Relaxed point defects in Cu3Ga3Te4Se2 (C2)

Each is one defect in a periodic cell, named by the atoms that it adds and removes. Nearby atoms may have rearranged, and its site needn't be the most stable one. Unless it was free, the lattice is the bulk crystal's, which may come from another functional.

Ga in place of one Se atom (Cu24Ga25Se15Te32, charge -3), relaxed in r2SCAN+rVV10:
96
Lattice="0 -11.7493 0 1.902 -5.8747 -11.565 17.691 2.9373 0.0205" pbc="T T T"
Se 1.909 -10.304 -11.561
Se 1.912 -16.148 -11.549
Cu 12.297 -11.635 -11.239
Cu 12.257 -5.772 -11.228
Te 4.701 -7.334 -11.025
Te 4.706 -13.213 -10.93
Ga 15.047 -14.723 -10.79
Ga 15.065 -8.858 -10.756
Te 7.625 -16.141 -10.625
Te 7.695 -10.192 -10.593
Ga 18.046 -11.775 -10.314
Ga 18.042 -5.906 -10.324
Te 10.554 -13.148 -10.197
Te 10.538 -7.344 -10.212
Cu 2.94 -11.716 -9.867
Cu 2.881 -5.922 -9.934
Se 13.439 -10.287 -9.604
Se 13.432 -4.413 -9.635
Cu 5.892 -14.798 -9.417
Cu 5.968 -8.784 -9.351
Te 16.283 -13.217 -9.038
Te 16.321 -7.359 -9.018
Ga 8.761 -5.969 -8.853
Se 1.44 -13.248 -8.672
Ga 8.51 -12.045 -8.708
Se 19.071 -4.424 -8.654
Ga 11.736 -2.981 -8.551
Ga 11.743 -8.893 -8.46
Te 4.168 -4.49 -8.281
Te 4.247 -10.291 -8.23
Cu 14.565 -11.668 -7.978
Cu 14.569 -5.805 -8.029
Ga 7.082 -13.731 -7.71
Se 7.107 -7.385 -7.719
Cu 17.66 -8.816 -7.409
Cu 17.6 -2.927 -7.416
Te 9.99 -10.296 -7.21
Te 10.103 -4.483 -7.151
Ga 2.533 -8.823 -7.018
Ga 2.546 -14.673 -6.946
Te 12.892 -13.156 -6.749
Ga 5.707 -12.016 -6.699
Te 12.957 -7.297 -6.728
Ga 5.503 -5.929 -6.546
Te 15.888 -10.282 -6.295
Te 15.825 -4.39 -6.327
Cu 8.289 -8.756 -6.108
Cu 8.39 -2.996 -6.056
Se 0.962 -10.283 -5.773
Se 18.635 -1.474 -5.767
Cu 11.285 -11.609 -5.471
Cu 11.35 -5.825 -5.389
Te 3.682 -13.145 -5.221
Te 3.74 -7.341 -5.222
Ga 14.121 -8.867 -4.991
Ga 14.078 -2.965 -5.013
Te 6.603 -10.21 -4.838
Te 6.702 -4.378 -4.799
Ga 17.083 -5.878 -4.589
Te 9.581 -1.466 -4.471
Ga 17.093 -0.03 -4.528
Te 9.561 -7.344 -4.412
Cu 1.927 -11.736 -4.06
Cu 1.968 -5.864 -4.141
Se 12.484 -10.305 -3.841
Se 12.486 -4.406 -3.822
Cu 4.979 -2.886 -3.63
Cu 5.001 -8.755 -3.497
Te 15.377 -7.35 -3.259
Te 15.327 -1.47 -3.253
Ga 7.793 -11.795 -3.159
Ga 7.744 -6.011 -3.029
Se 18.131 -4.393 -2.939
Se 18.145 1.424 -2.829
Ga 10.807 -8.887 -2.724
Ga 10.8 -2.964 -2.724
Te 3.261 -10.285 -2.455
Te 3.301 -4.445 -2.497
Cu 13.649 -5.795 -2.225
Cu 13.614 0.087 -2.2
Se 6.202 -1.543 -2.033
Se 6.111 -7.411 -1.839
Cu 16.671 -2.928 -1.65
Cu 16.681 -8.797 -1.611
Te 9.061 -10.296 -1.39
Te 9.085 -4.412 -1.395
Ga 1.56 -8.728 -1.196
Ga 1.593 -2.97 -1.195
Te 11.987 -7.284 -0.983
Te 11.983 -1.414 -0.929
Ga 4.605 -0.102 -0.821
Ga 4.556 -5.886 -0.675
Te 14.924 -4.4 -0.511
Te 14.916 1.477 -0.512
Cu 7.364 -2.841 -0.387
Cu 7.386 -8.729 -0.278

Ga in place of one Se atom (Cu24Ga25Se15Te32, charge -2, atomic moments summing to 0.6 μB), relaxed in r2SCAN+rVV10:
96
Lattice="0 -11.7493 0 1.902 -5.8747 -11.565 17.691 2.9373 0.0205" pbc="T T T"
Cu 12.264 -11.67 -11.217
Cu 12.239 -5.807 -11.22
Te 4.684 -7.357 -11.017
Te 4.544 -13.214 -10.927
Ga 15.094 -8.91 -10.821
Ga 15.063 -14.735 -10.748
Te 7.591 -16.083 -10.585
Te 7.612 -10.263 -10.599
Ga 18.023 -5.875 -10.336
Te 10.517 -13.216 -10.192
Ga 18.23 -11.678 -10.239
Te 10.51 -7.357 -10.185
Cu 2.884 -11.557 -9.934
Cu 2.932 -5.869 -9.913
Se 13.447 -10.32 -9.622
Se 13.397 -4.436 -9.627
Cu 5.901 -14.647 -9.305
Cu 6.012 -8.735 -9.328
Te 16.347 -13.239 -9.095
Te 16.259 -7.325 -9.072
Ga 8.749 -11.842 -8.83
Ga 8.76 -5.938 -8.846
Ga 19.114 -10.038 -8.657
Se 19.113 -4.425 -8.659
Ga 11.791 -8.904 -8.499
Ga 11.784 -2.999 -8.487
Te 4.284 -10.257 -8.266
Te 4.19 -4.432 -8.23
Cu 14.636 -11.707 -8.024
Cu 14.538 -5.799 -8.001
Se 7.089 -13.26 -7.712
Se 7.143 -7.372 -7.701
Cu 17.659 -8.617 -7.396
Cu 17.607 -2.932 -7.418
Ga 2.301 -14.621 -7.093
Te 10.031 -10.296 -7.146
Te 10.024 -4.399 -7.142
Ga 2.518 -8.809 -6.999
Te 12.948 -13.149 -6.743
Te 12.927 -7.322 -6.737
Ga 5.482 -5.923 -6.579
Ga 5.441 -11.848 -6.516
Te 15.986 -10.265 -6.405
Te 15.859 -4.423 -6.311
Cu 8.307 -8.745 -6.11
Cu 8.278 -2.859 -6.113
Se 0.984 -10.241 -5.722
Se 0.979 -4.527 -5.721
Cu 11.307 -5.81 -5.452
Cu 11.312 -11.683 -5.431
Te 3.764 -13.307 -5.206
Te 3.754 -7.347 -5.225
Ga 14.156 -8.943 -5.049
Ga 14.12 -2.988 -5.006
Te 6.677 -10.247 -4.823
Te 6.677 -4.374 -4.806
Ga 17.11 -0.084 -4.62
Ga 17.088 -5.869 -4.506
Te 9.586 -7.362 -4.403
Te 9.566 -1.477 -4.406
Cu 2.038 -11.783 -4.139
Cu 1.975 -5.943 -4.045
Se 12.471 -4.43 -3.874
Se 12.478 -10.326 -3.836
Cu 5.038 -8.769 -3.548
Cu 5.045 -2.911 -3.491
Te 15.341 -7.389 -3.295
Te 15.347 -1.471 -3.271
Ga 7.806 -11.834 -3.055
Ga 7.812 -5.975 -3.063
Se 18.173 -10.321 -2.956
Se 0.463 -7.382 -2.817
Ga 10.833 -8.91 -2.695
Ga 10.832 -3.023 -2.711
Te 3.295 -10.29 -2.493
Te 3.297 -4.452 -2.469
Cu 13.598 -5.842 -2.276
Cu 13.605 0.043 -2.214
Se 6.153 -7.383 -1.928
Se 6.165 -1.495 -1.897
Cu 16.67 -8.88 -1.724
Cu 16.611 -2.96 -1.624
Te 9.053 -10.288 -1.353
Te 9.07 -4.416 -1.365
Ga 1.554 -2.925 -1.262
Ga 1.519 -8.903 -1.156
Te 11.967 -7.307 -0.955
Te 11.956 -1.433 -0.947
Ga 4.524 -0.051 -0.758
Ga 4.466 -6.009 -0.712
Te 14.877 -4.486 -0.568
Te 14.889 1.466 -0.541
Cu 7.324 -8.735 -0.324
Cu 7.334 -2.879 -0.321
Se 17.651 -7.46 -0.041
Se 17.661 -1.426 -0.045

Ga in place of one Te atom (Cu24Ga25Se16Te31, charge +1), relaxed in r2SCAN+rVV10:
96
Lattice="0 -11.7493 0 1.902 -5.8747 -11.565 17.691 2.9373 0.0205" pbc="T T T"
Cu 12.256 -11.658 -11.24
Cu 12.264 -5.768 -11.239
Te 4.678 -7.341 -11.053
Ga 4.665 -13.268 -10.887
Ga 15.057 -14.757 -10.791
Ga 15.047 -8.871 -10.8
Te 7.571 -16.02 -10.655
Te 7.701 -10.142 -10.61
Ga 17.967 -11.869 -10.387
Ga 18.033 -5.956 -10.355
Te 10.524 -13.21 -10.212
Te 10.515 -7.295 -10.215
Cu 2.878 -5.898 -9.961
Cu 2.837 -11.805 -9.838
Se 13.412 -10.296 -9.631
Se 13.429 -4.431 -9.623
Cu 5.982 -8.738 -9.367
Cu 6.002 -14.566 -9.248
Te 16.265 -13.264 -9.015
Te 16.296 -7.385 -9.039
Ga 8.824 -11.747 -8.871
Ga 8.752 -5.897 -8.876
Se 19.091 -10.395 -8.696
Se 19.114 -4.465 -8.695
Ga 11.77 -8.856 -8.505
Ga 11.784 -2.993 -8.503
Te 4.295 -10.352 -8.357
Te 4.201 -4.374 -8.39
Cu 14.55 -11.675 -8.014
Cu 14.582 -5.807 -8.016
Se 7.101 -7.333 -7.756
Se 7.135 -13.158 -7.721
Cu 17.661 -8.847 -7.455
Cu 17.634 -2.975 -7.439
Te 10.01 -4.382 -7.159
Te 10.035 -10.241 -7.127
Ga 2.51 -8.864 -7.06
Ga 2.503 -14.716 -6.98
Te 12.91 -13.155 -6.732
Te 12.921 -7.276 -6.748
Ga 5.497 -5.88 -6.612
Ga 5.481 -11.792 -6.513
Te 15.88 -10.297 -6.328
Te 15.869 -4.422 -6.313
Cu 8.271 -8.693 -6.145
Cu 8.283 -2.831 -6.144
Se 0.961 -10.312 -5.811
Se 0.966 -4.462 -5.791
Cu 11.298 -5.779 -5.46
Cu 11.304 -11.65 -5.434
Te 3.743 -7.335 -5.326
Te 3.712 -13.219 -5.202
Ga 14.12 -8.855 -5.023
Ga 14.117 -2.986 -5.012
Te 6.647 -10.175 -4.816
Te 6.655 -4.324 -4.841
Ga 17.088 -0.052 -4.566
Ga 17.091 -5.907 -4.543
Te 9.555 -7.323 -4.426
Te 9.56 -1.45 -4.431
Cu 1.964 -11.716 -4.091
Cu 1.985 -5.902 -4.125
Se 12.488 -10.293 -3.852
Se 12.483 -4.43 -3.863
Cu 4.979 -8.713 -3.541
Cu 4.983 -2.917 -3.518
Te 15.355 -7.375 -3.263
Te 15.347 -1.484 -3.257
Ga 7.809 -11.798 -3.083
Ga 7.799 -5.934 -3.065
Se 0.485 -7.386 -2.906
Se 0.496 -1.541 -2.907
Ga 10.829 -8.869 -2.728
Ga 10.831 -3.01 -2.735
Te 3.194 -10.167 -2.46
Te 3.325 -4.547 -2.431
Cu 13.622 -5.815 -2.246
Cu 13.601 0.057 -2.247
Se 6.123 -1.453 -1.963
Se 6.118 -7.319 -1.931
Cu 16.643 -8.917 -1.709
Cu 16.672 -2.979 -1.688
Te 9.068 -10.262 -1.376
Te 9.069 -4.383 -1.38
Ga 1.602 -3.009 -1.243
Ga 1.459 -8.708 -0.981
Te 11.979 -7.29 -0.963
Te 11.957 -1.417 -0.969
Ga 4.479 0 -0.835
Ga 4.514 -6.024 -0.51
Te 14.902 -4.419 -0.544
Te 14.898 1.416 -0.534
Cu 7.332 -8.692 -0.391
Cu 7.372 -2.77 -0.401
Se 17.591 -7.448 -0.03
Se 0.038 -4.506 -0.022

Ga in place of one Te atom (Cu24Ga25Se16Te31, charge -1), relaxed in r2SCAN+rVV10:
96
Lattice="0 -11.7493 0 1.902 -5.8747 -11.565 17.691 2.9373 0.0205" pbc="T T T"
Se 1.926 -16.18 -11.553
Se 1.922 -10.294 -11.563
Cu 12.275 -11.668 -11.18
Cu 12.217 -5.798 -11.18
Te 4.689 -13.219 -11.066
Te 4.762 -7.303 -11.074
Ga 15.06 -14.76 -10.732
Ga 15.049 -8.857 -10.75
Ga 7.631 -15.862 -10.602
Te 7.638 -10.211 -10.594
Ga 18.041 -11.798 -10.334
Ga 18.051 -5.91 -10.32
Te 10.544 -13.221 -10.134
Te 10.47 -7.317 -10.133
Cu 2.916 -11.786 -9.914
Cu 2.979 -5.91 -9.912
Se 13.438 -10.302 -9.581
Se 13.429 -4.447 -9.588
Cu 6.078 -14.465 -9.343
Cu 5.956 -8.735 -9.345
Te 16.312 -13.241 -9.008
Te 16.319 -7.367 -9.01
Ga 8.522 -5.79 -9.004
Ga 8.787 -11.79 -8.83
Se 1.434 -13.268 -8.681
Se 1.453 -7.366 -8.683
Ga 11.754 -8.858 -8.494
Te 4.407 -4.42 -8.389
Ga 11.747 -3.067 -8.414
Te 4.247 -10.311 -8.313
Cu 14.576 -11.698 -7.971
Cu 14.584 -5.82 -7.969
Se 7.162 -13.196 -7.656
Se 7.131 -7.43 -7.694
Cu 17.631 -8.856 -7.407
Cu 17.656 -2.959 -7.41
Ga 2.605 -14.732 -7.064
Te 10.044 -10.277 -7.111
Te 10.02 -4.482 -7.121
Ga 2.522 -8.847 -7.01
Te 12.919 -13.178 -6.705
Te 12.925 -7.301 -6.702
Ga 5.54 -5.978 -6.585
Ga 5.508 -11.755 -6.529
Te 15.847 -10.289 -6.273
Te 15.874 -4.406 -6.29
Cu 8.312 -8.731 -6.074
Cu 8.359 -2.865 -6.107
Se 0.952 -10.301 -5.795
Se 1.012 -4.422 -5.814
Cu 11.321 -11.663 -5.396
Cu 11.326 -5.794 -5.387
Te 3.749 -13.224 -5.269
Te 3.737 -7.338 -5.266
Ga 14.114 -2.991 -4.968
Ga 14.078 -8.87 -4.95
Te 6.687 -4.352 -4.856
Te 6.691 -10.219 -4.766
Ga 17.119 -0.041 -4.555
Ga 17.086 -5.914 -4.54
Te 9.588 -7.356 -4.364
Te 9.592 -1.469 -4.37
Cu 1.965 -11.782 -4.148
Cu 1.96 -5.912 -4.127
Se 12.441 -10.306 -3.762
Se 12.499 -4.435 -3.792
Cu 4.971 -8.768 -3.55
Cu 5.02 -2.904 -3.592
Te 15.362 -7.372 -3.225
Te 15.375 -1.486 -3.238
Ga 7.816 -5.921 -3.078
Ga 7.787 -11.882 -3.026
Se 18.163 -4.449 -2.865
Se 0.487 -1.513 -2.895
Ga 10.831 -3.021 -2.668
Ga 10.743 -8.91 -2.604
Te 3.294 -10.367 -2.521
Te 3.281 -4.427 -2.535
Cu 13.629 -5.83 -2.183
Cu 13.634 0.052 -2.189
Se 6.119 -7.323 -1.979
Se 6.144 -1.549 -1.959
Cu 16.701 -8.837 -1.62
Cu 16.687 -2.954 -1.62
Ga 1.602 -8.888 -1.261
Te 9.074 -4.42 -1.331
Te 8.907 -10.286 -1.242
Ga 1.608 -2.934 -1.192
Te 11.972 -7.311 -0.907
Te 11.956 -1.399 -0.919
Ga 4.536 -5.883 -0.773
Ga 4.796 0.109 -0.626
Te 14.908 -4.407 -0.502
Te 14.922 1.464 -0.5
Cu 7.244 -8.563 -0.302
Cu 7.368 -2.825 -0.332

Ga in place of one Te atom (Cu24Ga25Se16Te31, charge -3), relaxed in r2SCAN+rVV10:
96
Lattice="0 -11.7493 0 1.902 -5.8747 -11.565 17.691 2.9373 0.0205" pbc="T T T"
Cu 12.271 -11.668 -11.2
Cu 12.179 -5.818 -11.17
Te 4.671 -13.212 -11.053
Te 4.736 -7.317 -11.099
Ga 15.019 -14.745 -10.771
Ga 15.037 -8.854 -10.773
Ga 7.635 -15.818 -10.598
Te 7.622 -10.219 -10.61
Ga 18.045 -11.797 -10.347
Ga 18.041 -5.9 -10.328
Te 10.537 -13.21 -10.173
Te 10.465 -7.355 -10.112
Cu 2.915 -11.77 -9.917
Cu 2.968 -5.922 -9.925
Se 13.467 -10.329 -9.598
Se 13.416 -4.454 -9.604
Cu 6.061 -14.556 -9.383
Cu 5.952 -8.721 -9.353
Ga 8.531 -5.739 -9.08
Te 16.323 -13.269 -9.038
Te 16.311 -7.365 -9.028
Ga 8.764 -11.819 -8.846
Se 1.453 -13.288 -8.706
Se 1.445 -7.368 -8.679
Ga 11.761 -8.905 -8.512
Ga 11.718 -3.069 -8.452
Te 4.359 -4.409 -8.406
Te 4.254 -10.313 -8.311
Cu 14.604 -11.718 -7.985
Cu 14.556 -5.838 -7.984
Se 7.113 -13.222 -7.702
Se 7.139 -7.407 -7.717
Cu 17.677 -8.842 -7.455
Cu 17.63 -2.981 -7.403
Ga 2.56 -14.816 -7.05
Te 10.02 -10.297 -7.119
Te 10.018 -4.484 -7.128
Ga 2.534 -8.848 -7.013
Te 12.92 -13.189 -6.743
Te 12.907 -7.32 -6.715
Ga 5.535 -5.955 -6.632
Ga 5.518 -11.773 -6.52
Te 15.917 -10.3 -6.33
Te 15.845 -4.426 -6.291
Cu 8.299 -8.722 -6.087
Cu 8.344 -2.845 -6.141
Se 0.961 -10.306 -5.803
Se 18.627 -1.518 -5.743
Cu 11.322 -11.688 -5.429
Cu 11.289 -5.824 -5.383
Te 3.724 -13.242 -5.298
Te 3.747 -7.331 -5.278
Ga 14.135 -8.899 -5.022
Ga 14.078 -2.999 -4.981
Te 6.669 -4.335 -4.884
Te 6.689 -10.218 -4.759
Ga 17.09 -5.922 -4.547
Ga 17.079 -0.053 -4.534
Te 9.568 -1.457 -4.378
Te 9.576 -7.386 -4.338
Cu 1.973 -11.791 -4.144
Cu 1.958 -5.929 -4.124
Se 12.545 -10.343 -3.863
Se 12.475 -4.446 -3.801
Cu 5.003 -2.895 -3.598
Cu 4.97 -8.76 -3.546
Te 15.354 -7.382 -3.255
Te 15.341 -1.515 -3.232
Ga 7.803 -5.92 -3.101
Ga 7.772 -11.87 -2.984
Se 18.162 -4.466 -2.868
Se 18.161 1.421 -2.879
Ga 10.806 -3.019 -2.684
Ga 10.757 -9.07 -2.641
Te 3.3 -10.369 -2.517
Te 3.267 -4.434 -2.535
Cu 13.608 -5.855 -2.194
Cu 13.623 0.04 -2.195
Se 6.136 -7.327 -1.975
Se 6.113 -1.542 -1.956
Cu 16.685 -8.838 -1.634
Cu 16.677 -2.982 -1.632
Ga 1.619 -8.889 -1.256
Te 9.062 -4.419 -1.34
Te 8.878 -10.276 -1.209
Ga 1.575 -2.953 -1.186
Te 11.93 -7.335 -0.956
Te 11.929 -1.391 -0.931
Ga 4.528 -5.911 -0.783
Ga 4.804 0.162 -0.552
Te 14.893 -4.421 -0.518
Te 14.9 1.465 -0.513
Cu 7.221 -8.62 -0.299
Cu 7.351 -2.821 -0.343
Se 0.019 -10.313 -0.008
Se 17.671 -1.498 0.014

Ga in place of one Te atom (Cu24Ga25Se16Te31, charge -2, atomic moments summing to 0.6 μB), relaxed in r2SCAN+rVV10:
96
Lattice="0 -11.7493 0 1.902 -5.8747 -11.565 17.691 2.9373 0.0205" pbc="T T T"
Cu 12.27 -11.67 -11.199
Cu 12.196 -5.814 -11.184
Te 4.671 -13.218 -11.063
Te 4.737 -7.32 -11.091
Ga 15.034 -14.758 -10.758
Ga 15.036 -8.862 -10.768
Ga 7.633 -15.846 -10.602
Te 7.626 -10.219 -10.608
Ga 18.044 -11.803 -10.345
Ga 18.041 -5.913 -10.329
Te 10.539 -13.217 -10.164
Te 10.467 -7.342 -10.131
Cu 2.909 -11.78 -9.917
Cu 2.968 -5.921 -9.922
Se 13.449 -10.323 -9.595
Se 13.416 -4.454 -9.601
Cu 6.06 -14.526 -9.374
Cu 5.95 -8.731 -9.353
Te 16.315 -13.26 -9.03
Te 16.308 -7.374 -9.025
Ga 8.527 -5.77 -9.049
Ga 8.767 -11.815 -8.846
Se 1.436 -13.281 -8.694
Se 1.443 -7.374 -8.688
Ga 11.75 -8.89 -8.513
Te 4.364 -4.418 -8.391
Ga 11.723 -3.069 -8.442
Te 4.247 -10.315 -8.317
Cu 14.589 -11.714 -7.982
Cu 14.563 -5.835 -7.984
Se 7.127 -13.219 -7.688
Se 7.129 -7.419 -7.711
Cu 17.647 -8.854 -7.432
Cu 17.637 -2.978 -7.413
Ga 2.578 -14.773 -7.057
Te 10.024 -10.292 -7.125
Te 10.017 -4.485 -7.128
Ga 2.525 -8.851 -7.017
Te 12.917 -13.191 -6.731
Te 12.909 -7.318 -6.719
Ga 5.532 -5.97 -6.612
Ga 5.506 -11.772 -6.533
Te 15.871 -10.297 -6.3
Te 15.854 -4.424 -6.296
Cu 8.297 -8.733 -6.091
Cu 8.344 -2.859 -6.129
Se 0.954 -10.309 -5.804
Se 0.97 -4.443 -5.796
Cu 11.317 -11.681 -5.425
Cu 11.307 -5.813 -5.393
Te 3.732 -13.236 -5.283
Te 3.738 -7.34 -5.276
Ga 14.096 -8.885 -4.989
Ga 14.093 -3.002 -4.982
Te 6.676 -4.35 -4.871
Te 6.683 -10.225 -4.772
Ga 17.089 -5.923 -4.55
Ga 17.096 -0.052 -4.552
Te 9.577 -7.373 -4.367
Te 9.578 -1.468 -4.382
Cu 1.966 -11.79 -4.147
Cu 1.956 -5.923 -4.13
Se 12.48 -10.328 -3.816
Se 12.485 -4.446 -3.801
Cu 4.969 -8.766 -3.553
Cu 5.011 -2.902 -3.595
Te 15.356 -7.379 -3.245
Te 15.356 -1.502 -3.245
Ga 7.805 -5.928 -3.091
Ga 7.778 -11.878 -3.013
Se 18.158 -4.46 -2.874
Se 18.165 1.416 -2.883
Ga 10.815 -3.026 -2.684
Ga 10.751 -8.975 -2.64
Te 3.293 -10.37 -2.523
Te 3.27 -4.434 -2.539
Cu 13.616 -5.847 -2.193
Cu 13.624 0.041 -2.2
Se 6.129 -7.334 -1.977
Se 6.124 -1.542 -1.96
Cu 16.688 -8.843 -1.633
Cu 16.672 -2.976 -1.634
Te 8.918 -10.279 -1.251
Ga 1.608 -8.889 -1.264
Te 9.062 -4.422 -1.343
Ga 1.582 -2.953 -1.193
Te 11.947 -7.328 -0.94
Te 11.942 -1.404 -0.933
Ga 4.529 -5.905 -0.783
Ga 4.786 0.132 -0.583
Te 14.895 -4.421 -0.511
Te 14.906 1.457 -0.511
Cu 7.236 -8.613 -0.304
Cu 7.354 -2.825 -0.344
Se 0.02 -10.314 -0.005
Se 17.683 -1.5 0.013

Ga in place of one Cu atom (Cu23Ga25Se16Te32, charge +2), loosely relaxed in r2SCAN+rVV10:
96
Lattice="0 -11.7493 0 1.902 -5.8747 -11.565 17.691 2.9373 0.0205" pbc="T T T"
Cu 12.256 -11.651 -11.211
Cu 12.258 -5.787 -11.212
Te 4.745 -7.41 -11.08
Te 4.681 -13.213 -11.03
Ga 15.011 -14.74 -10.775
Ga 15.035 -8.86 -10.77
Te 7.656 -16.091 -10.585
Te 7.638 -10.225 -10.601
Ga 17.972 -5.947 -10.406
Ga 17.948 -11.757 -10.266
Te 10.532 -13.215 -10.194
Te 10.541 -7.355 -10.193
Cu 2.91 -11.777 -9.91
Ga 2.981 -5.895 -9.909
Se 13.434 -10.313 -9.608
Se 13.424 -4.444 -9.604
Cu 5.982 -14.622 -9.371
Cu 5.984 -8.776 -9.304
Te 16.265 -13.262 -9.005
Te 16.296 -7.362 -9.016
Ga 8.78 -11.832 -8.843
Ga 8.811 -5.96 -8.835
Se 19.104 -10.305 -8.653
Se 19.095 -4.442 -8.662
Ga 11.782 -8.898 -8.475
Ga 11.776 -3.012 -8.484
Te 4.238 -10.317 -8.309
Te 4.274 -4.385 -8.223
Cu 14.555 -11.683 -7.979
Cu 14.563 -5.813 -7.985
Se 7.104 -13.255 -7.73
Se 7.129 -7.384 -7.725
Cu 17.616 -8.829 -7.412
Cu 17.616 -2.944 -7.404
Te 10.019 -10.289 -7.135
Te 10.025 -4.402 -7.131
Ga 2.428 -14.679 -6.96
Ga 2.564 -8.881 -6.95
Te 12.906 -13.165 -6.723
Te 12.913 -7.292 -6.722
Ga 5.514 -11.799 -6.558
Ga 5.55 -5.998 -6.496
Te 15.844 -10.275 -6.299
Te 15.862 -4.419 -6.296
Cu 8.303 -8.73 -6.115
Cu 8.293 -2.843 -6.128
Se 18.641 -7.367 -5.769
Se 18.622 -1.499 -5.745
Cu 11.298 -11.665 -5.423
Cu 11.309 -5.786 -5.424
Te 3.752 -13.229 -5.257
Te 3.727 -7.341 -5.22
Ga 14.084 -8.863 -4.979
Ga 14.092 -2.989 -4.996
Te 6.686 -10.232 -4.819
Te 6.688 -4.351 -4.814
Ga 17.025 -0.042 -4.551
Ga 17.073 -5.916 -4.544
Te 9.579 -7.349 -4.411
Te 9.573 -1.478 -4.409
Cu 1.964 -11.792 -4.152
Cu 1.955 -5.89 -4.102
Se 12.474 -10.315 -3.829
Se 12.491 -4.443 -3.828
Cu 5.037 -8.759 -3.555
Cu 5.03 -2.879 -3.554
Te 15.354 -7.367 -3.235
Te 15.334 -1.505 -3.233
Ga 7.836 -11.828 -3.06
Ga 7.835 -5.961 -3.054
Se 18.161 -4.452 -2.864
Se 18.149 1.43 -2.894
Ga 10.826 -8.892 -2.702
Ga 10.832 -3.023 -2.707
Te 3.295 -10.323 -2.554
Te 3.299 -4.424 -2.514
Cu 13.619 -5.817 -2.204
Cu 13.604 0.053 -2.218
Se 6.155 -7.371 -1.94
Se 6.155 -1.496 -1.937
Cu 16.665 -8.862 -1.647
Cu 16.67 -2.969 -1.64
Te 9.07 -10.281 -1.354
Te 9.067 -4.401 -1.357
Ga 1.63 -8.819 -1.253
Ga 1.496 -3.014 -1.283
Te 11.956 -7.285 -0.946
Te 11.959 -1.42 -0.947
Ga 4.559 -5.923 -0.77
Ga 4.609 0.022 -0.801
Te 14.906 -4.415 -0.512
Te 14.878 1.473 -0.532
Cu 7.353 -8.708 -0.345
Cu 7.346 -2.839 -0.338
Se 17.665 -7.366 0.014
Se 17.683 -1.511 0.017
